Relaxed structures: GaTe

Hydrostatic pressure was applied to GaTe. The atoms and the lattice relaxed at each pressure.

GaTe (Fm-3m), relaxed in optB88-vdW (VASP):
{"group": "Fm-3m", "cell": {"a": 5.935}, "sites": [["Ga", "4a", 0, 0, 0], ["Te", "4b", 0, 0, 0.5]]}

GaTe (Fm-3m), relaxed in SCAN (VASP):
{"group": "Fm-3m", "cell": {"a": 5.825}, "sites": [["Ga", "4a", 0, 0, 0], ["Te", "4b", 0, 0, 0.5]]}

GaTe (Fm-3m), relaxed in HISS (our DFT code):
{"group": "Fm-3m", "cell": {"a": 5.839}, "sites": [["Ga", "4a", 0, 0, 0], ["Te", "4b", 0, 0, 0.5]]}

GaTe (Fm-3m), relaxed in LDA (CP2K):
{"group": "Fm-3m", "cell": {"a": 5.779}, "sites": [["Ga", "4a", 0, 0, 0], ["Te", "4b", 0, 0, 0.5]]}

GaTe (Fm-3m), at 2 GPa, relaxed in r2SCAN (our DFT code):
{"group": "Fm-3m", "cell": {"a": 5.794}, "sites": [["Ga", "4a", 0, 0, 0], ["Te", "4b", 0, 0, 0.5]]}

GaTe (Fm-3m), at 2 GPa, relaxed in PBEsol (our DFT code):
{"group": "Fm-3m", "cell": {"a": 5.739}, "sites": [["Ga", "4a", 0, 0, 0], ["Te", "4b", 0, 0, 0.5]]}

GaTe (Fm-3m), at 2 GPa, relaxed in optB88-vdW (VASP):
{"group": "Fm-3m", "cell": {"a": 5.858}, "sites": [["Ga", "4a", 0, 0, 0], ["Te", "4b", 0, 0, 0.5]]}

GaTe (Fm-3m), at 2 GPa, relaxed in HSE06 (our DFT code):
{"group": "Fm-3m", "cell": {"a": 5.792}, "sites": [["Ga", "4a", 0, 0, 0], ["Te", "4b", 0, 0, 0.5]]}

GaTe (Fm-3m), at 2 GPa, relaxed in HISS (our DFT code):
{"group": "Fm-3m", "cell": {"a": 5.774}, "sites": [["Ga", "4a", 0, 0, 0], ["Te", "4b", 0, 0, 0.5]]}

GaTe (Fm-3m), at 2 GPa, relaxed in LDA (CP2K):
{"group": "Fm-3m", "cell": {"a": 5.72}, "sites": [["Ga", "4a", 0, 0, 0], ["Te", "4b", 0, 0, 0.5]]}

GaTe (Fm-3m), at 4 GPa, relaxed in r2SCAN (our DFT code):
{"group": "Fm-3m", "cell": {"a": 5.738}, "sites": [["Ga", "4a", 0, 0, 0], ["Te", "4b", 0, 0, 0.5]]}

GaTe (Fm-3m), at 4 GPa, relaxed in optB88-vdW (VASP):
{"group": "Fm-3m", "cell": {"a": 5.793}, "sites": [["Ga", "4a", 0, 0, 0], ["Te", "4b", 0, 0, 0.5]]}

GaTe (Fm-3m), at 4 GPa, relaxed in HSE06 (our DFT code):
{"group": "Fm-3m", "cell": {"a": 5.732}, "sites": [["Ga", "4a", 0, 0, 0], ["Te", "4b", 0, 0, 0.5]]}

GaTe (Fm-3m), at 4 GPa, relaxed in HISS (our DFT code):
{"group": "Fm-3m", "cell": {"a": 5.714}, "sites": [["Ga", "4a", 0, 0, 0], ["Te", "4b", 0, 0, 0.5]]}

GaTe (Fm-3m), at 4 GPa, relaxed in LDA (CP2K):
{"group": "Fm-3m", "cell": {"a": 5.668}, "sites": [["Ga", "4a", 0, 0, 0], ["Te", "4b", 0, 0, 0.5]]}

GaTe (Fm-3m), at 6 GPa, relaxed in r2SCAN (our DFT code):
{"group": "Fm-3m", "cell": {"a": 5.689}, "sites": [["Ga", "4a", 0, 0, 0], ["Te", "4b", 0, 0, 0.5]]}

GaTe (Fm-3m), at 6 GPa, relaxed in PBEsol (our DFT code):
{"group": "Fm-3m", "cell": {"a": 5.639}, "sites": [["Ga", "4a", 0, 0, 0], ["Te", "4b", 0, 0, 0.5]]}

GaTe (Fm-3m), at 6 GPa, relaxed in optB88-vdW (VASP):
{"group": "Fm-3m", "cell": {"a": 5.737}, "sites": [["Ga", "4a", 0, 0, 0], ["Te", "4b", 0, 0, 0.5]]}

GaTe (Fm-3m), at 6 GPa, relaxed in HSE06 (our DFT code):
{"group": "Fm-3m", "cell": {"a": 5.68}, "sites": [["Ga", "4a", 0, 0, 0], ["Te", "4b", 0, 0, 0.5]]}

GaTe (Fm-3m), at 6 GPa, relaxed in HISS (our DFT code):
{"group": "Fm-3m", "cell": {"a": 5.667}, "sites": [["Ga", "4a", 0, 0, 0], ["Te", "4b", 0, 0, 0.5]]}

GaTe (Fm-3m), at 6 GPa, relaxed in LDA (CP2K):
{"group": "Fm-3m", "cell": {"a": 5.623}, "sites": [["Ga", "4a", 0, 0, 0], ["Te", "4b", 0, 0, 0.5]]}
